Relaxed structures: Im-3m Li(110) on Fm-3m Rh2P(111)

8 cells of Li(110) on 5 of Rh2P(111), with [001] along [1-21]; the film is strained by −1.1% and −3.1% in the plane and +1.7% along its normal. The learned potential PET-MAD placed the film on the substrate, for up to three pairs of terminations. DFT then relaxed up to 6 Å on each side of the interface, with the rest of the substrate held and the rest of the film rigid, and the same atoms of each slab alone.

The interface (Li40P20Rh40), relaxed in r2SCAN+rVV10:
100
Lattice="0 6.7336 0 -9.7192 -3.3668 0 0 0 35.84" pbc="T T F"
Rh -9.716 -1.126 6.867
Rh -5.828 -1.126 6.867
Rh -7.772 2.241 6.867
Rh -3.885 2.241 6.867
Rh -1.941 5.608 6.867
P -7.773 -0.003 7.589
P -3.886 -0.003 7.589
P -9.717 3.364 7.589
P -5.83 3.364 7.589
P -1.942 3.364 7.589
Rh -7.773 -2.246 8.403
Rh -9.717 1.121 8.403
Rh -5.829 1.121 8.403
Rh -1.942 1.121 8.403
Rh -3.886 4.487 8.403
Rh -7.775 0 9.967
Rh -3.887 0 9.967
Rh 0.001 0 9.967
Rh -5.831 3.366 9.967
Rh -1.943 3.367 9.967
P -7.776 -2.243 10.758
P -5.832 1.124 10.758
P -1.944 1.124 10.758
P -3.888 4.49 10.758
P -0.001 4.49 10.758
Rh -5.832 -1.122 11.542
Rh -7.775 2.244 11.542
Rh -3.888 2.244 11.542
Rh 0 2.244 11.542
Rh -1.944 5.611 11.542
Rh -7.771 -2.244 13.122
Rh -5.837 1.118 13.125
Rh -1.935 1.121 13.126
Rh -3.887 4.485 13.121
Rh -0.003 4.49 13.123
P -5.839 -1.125 13.922
P -7.775 2.243 13.919
P -3.888 2.246 13.909
P 0.001 2.243 13.92
P -1.935 5.611 13.922
Rh -7.794 0.003 14.721
Rh -3.885 -0.003 14.69
Rh -9.697 3.369 14.721
Rh -5.831 3.363 14.719
Rh -1.942 3.368 14.719
Rh -5.848 -1.107 16.277
Rh -7.76 2.232 16.315
Rh -3.889 2.223 16.28
Rh -0.018 2.236 16.312
Rh -1.924 5.63 16.282
P -3.885 0.002 17.036
P -9.696 -3.348 17.114
P -7.798 0.017 17.112
P -5.821 3.336 17.098
P -1.954 3.341 17.096
Rh -3.889 4.498 17.74
Rh -7.741 -2.224 17.813
Rh -0.034 4.508 17.823
Rh -5.809 1.092 17.858
Rh -1.969 1.1 17.862
Li -9.669 -1.096 19.091
Li -7.817 2.286 19.092
Li -3.896 2.239 19.209
Li -1.992 4.038 19.538
Li -5.784 4.065 19.537
Li -3.873 -0.43 19.557
Li -7.137 -0.283 19.56
Li -0.653 6.438 19.559
Li -8.498 -2.65 21.566
Li -9.021 0.726 21.555
Li -6.295 2.071 21.641
Li -1.503 2.061 21.633
Li -3.897 3.987 21.855
Li -3.907 0.701 21.992
Li -6.233 -1.025 22.064
Li -1.575 5.707 22.061
Li -8.722 -1.053 24.314
Li -3.863 -1.053 24.314
Li -6.293 0.63 24.314
Li -1.433 0.63 24.314
Li -8.722 2.314 24.314
Li -3.863 2.314 24.314
Li -6.293 3.997 24.314
Li -1.433 3.997 24.314
Li -8.725 -2.733 26.757
Li -6.295 -1.049 26.757
Li -8.725 0.634 26.757
Li -3.865 0.634 26.757
Li -6.295 2.317 26.757
Li -1.436 2.317 26.757
Li -3.865 4.001 26.757
Li -1.436 5.684 26.757
Li -8.732 -1.047 29.147
Li -3.873 -1.047 29.147
Li -6.303 0.636 29.147
Li -1.443 0.636 29.147
Li -8.732 2.32 29.147
Li -3.873 2.32 29.147
Li -6.303 4.003 29.147
Li -1.443 4.003 29.147

The strained slab of Im-3m Li(110) alone (Li40), relaxed in r2SCAN+rVV10:
40
Lattice="0 6.7336 0 -9.7192 -3.3668 0 0 0 23.04" pbc="T T F"
Li -8.717 -1.035 6.689
Li -3.858 -1.035 6.689
Li -6.287 0.648 6.689
Li -1.428 0.648 6.689
Li -8.717 2.332 6.689
Li -3.858 2.332 6.689
Li -6.287 4.015 6.689
Li -1.428 4.015 6.689
Li -8.71 -2.72 9.078
Li -6.28 -1.037 9.078
Li -8.71 0.646 9.078
Li -3.85 0.646 9.078
Li -6.28 2.33 9.078
Li -1.42 2.33 9.078
Li -3.85 4.013 9.078
Li -1.42 5.697 9.078
Li -8.706 -1.042 11.517
Li -3.846 -1.042 11.517
Li -6.276 0.642 11.517
Li -1.417 0.642 11.517
Li -8.706 2.325 11.517
Li -3.846 2.325 11.517
Li -6.276 4.009 11.517
Li -1.417 4.009 11.517
Li -8.709 -2.721 13.961
Li -6.279 -1.038 13.961
Li -8.709 0.645 13.961
Li -3.849 0.645 13.961
Li -6.279 2.329 13.961
Li -1.419 2.329 13.961
Li -3.849 4.012 13.961
Li -1.419 5.696 13.961
Li -8.716 -1.036 16.351
Li -3.856 -1.036 16.351
Li -6.286 0.648 16.351
Li -1.426 0.648 16.351
Li -8.716 2.331 16.351
Li -3.856 2.331 16.351
Li -6.286 4.014 16.351
Li -1.426 4.014 16.351
